Relaxed crystal structures

SrMg5Ge3 (P63/mmc), relaxed in r2SCAN:
{"group": "P6_3/mmc", "cell": {"a": 4.544, "c": 25.809}, "sites": [["Sr", "2a", 0, 0, 0], ["Mg", "2c", "1/3", "2/3", 0.25], ["Mg", "4e", 0, 0, 0.1518], ["Mg", "4f", "1/3", "2/3", 0.0917], ["Ge", "2b", 0, 0, 0.25], ["Ge", "4f", "1/3", "2/3", 0.5864]]}

SrMg5Ge3 (Pnma), relaxed in r2SCAN:
{"group": "Pnma", "cell": {"a": 14.503, "b": 4.355, "c": 12.505}, "sites": [["Sr", "4c", 0.2091, 0.25, 0.5847], ["Mg", "4c", 0.1751, 0.25, 0.2811], ["Mg", "4c", 0.1944, 0.25, 0.8786], ["Mg", "4c", 1.01, 0.75, 0.5949], ["Mg", "4c", 0.0167, 0.75, 0.2058], ["Mg", "4c", 0.0642, 0.75, 0.9628], ["Ge", "4c", 0.1186, 0.25, 0.0791], ["Ge", "4c", 0.1092, 0.75, 0.402], ["Ge", "4c", 0.134, 0.75, 0.7639]]}

SrMg5Ge3 (P4/nmm), relaxed in r2SCAN:
{"group": "P4/nmm", "origin": 2, "cell": {"a": 4.516, "c": 20.336}, "sites": [["Sr", "2c", 0.25, 0.25, 0.5601], ["Mg", "2a", 0.75, 0.25, 0], ["Mg", "4f", 0.75, 0.25, 0.1564], ["Mg", "4f", 0.75, 0.25, 0.3125], ["Ge", "2c", 0.25, 0.25, 0.0782], ["Ge", "2c", 0.25, 0.25, 0.7657], ["Ge", "2c", 0.25, 0.25, 0.3949]]}

SrMg5Ge3 (Pnma), relaxed in r2SCAN:
{"group": "Pnma", "cell": {"a": 21.583, "b": 4.338, "c": 8.457}, "sites": [["Sr", "4c", 0.1371, 0.25, 0.3749], ["Mg", "4c", 0.1109, 0.25, 0.8769], ["Mg", "4c", 0.202, 0.75, 0.0609], ["Mg", "4c", 0.2, 0.75, 0.6901], ["Mg", "4c", 1.002, 0.75, 0.3714], ["Mg", "4c", -0.0023, 0.75, 0.8783], ["Ge", "4c", 0.0806, 0.75, 0.116], ["Ge", "4c", 0.0767, 0.75, 0.6334], ["Ge", "4c", 0.2587, 0.75, 0.374]]}

SrMg5Ge3 (Cmcm), relaxed in r2SCAN:
{"group": "Cmcm", "cell": {"a": 4.422, "b": 14.654, "c": 12.8}, "sites": [["Sr", "4c", 0, 0.1428, 0.25], ["Mg", "4a", 0, 0, 0], ["Mg", "8f", 0, 0.449, 0.1389], ["Mg", "8f", 0, 0.8056, 0.0647], ["Ge", "4c", 0, 0.9065, 0.25], ["Ge", "8f", 0, 0.6239, 0.0555]]}

SrMg5Ge3 (P63/m), relaxed in r2SCAN:
{"group": "P6_3/m", "cell": {"a": 17.888, "c": 4.323}, "sites": [["Sr", "6h", 0.2944, 0.8991, 0.25], ["Mg", "6h", 0.112, 0.9741, 0.25], ["Mg", "6h", 0.4159, 0.1482, 0.25], ["Mg", "6h", 0.5353, 0.0752, 0.25], ["Mg", "6h", 0.4252, 0.7728, 0.25], ["Mg", "6h", 0.7309, 0.951, 0.25], ["Ge", "6h", 0.1362, 0.882, 0.75], ["Ge", "6h", 0.3149, 0.7719, 0.75], ["Ge", "6h", 0.4288, 0.058, 0.75]]}

SrMg5Ge3 (P4/nmm), relaxed in r2SCAN:
{"group": "P4/nmm", "origin": 2, "cell": {"a": 4.517, "c": 81.34}, "sites": [["Sr", "2c", 0.25, 0.25, 0.6555], ["Sr", "2c", 0.25, 0.25, 0.3745], ["Sr", "2c", 0.25, 0.25, 0.5617], ["Sr", "2c", 0.25, 0.25, 0.4681], ["Mg", "2a", 0.75, 0.25, 0], ["Mg", "2b", 0.75, 0.25, 0.5], ["Mg", "4f", 0.75, 0.25, 0.0391], ["Mg", "4f", 0.75, 0.25, 0.0782], ["Mg", "4f", 0.75, 0.25, 0.1173], ["Mg", "4f", 0.75, 0.25, 0.1564], ["Mg", "4f", 0.75, 0.25, 0.1955], ["Mg", "4f", 0.75, 0.25, 0.2345], ["Mg", "4f", 0.75, 0.25, 0.2737], ["Mg", "4f", 0.75, 0.25, 0.3127], ["Mg", "4f", 0.75, 0.25, 0.4064], ["Ge", "2c", 0.25, 0.25, 0.0195], ["Ge", "2c", 0.25, 0.25, 0.9414], ["Ge", "2c", 0.25, 0.25, 0.0977], ["Ge", "2c", 0.25, 0.25, 0.8632], ["Ge", "2c", 0.25, 0.25, 0.1759], ["Ge", "2c", 0.25, 0.25, 0.785], ["Ge", "2c", 0.25, 0.25, 0.2541], ["Ge", "2c", 0.25, 0.25, 0.7068], ["Ge", "2c", 0.25, 0.25, 0.3333], ["Ge", "2c", 0.25, 0.25, 0.6142], ["Ge", "2c", 0.25, 0.25, 0.427], ["Ge", "2c", 0.25, 0.25, 0.5205]]}
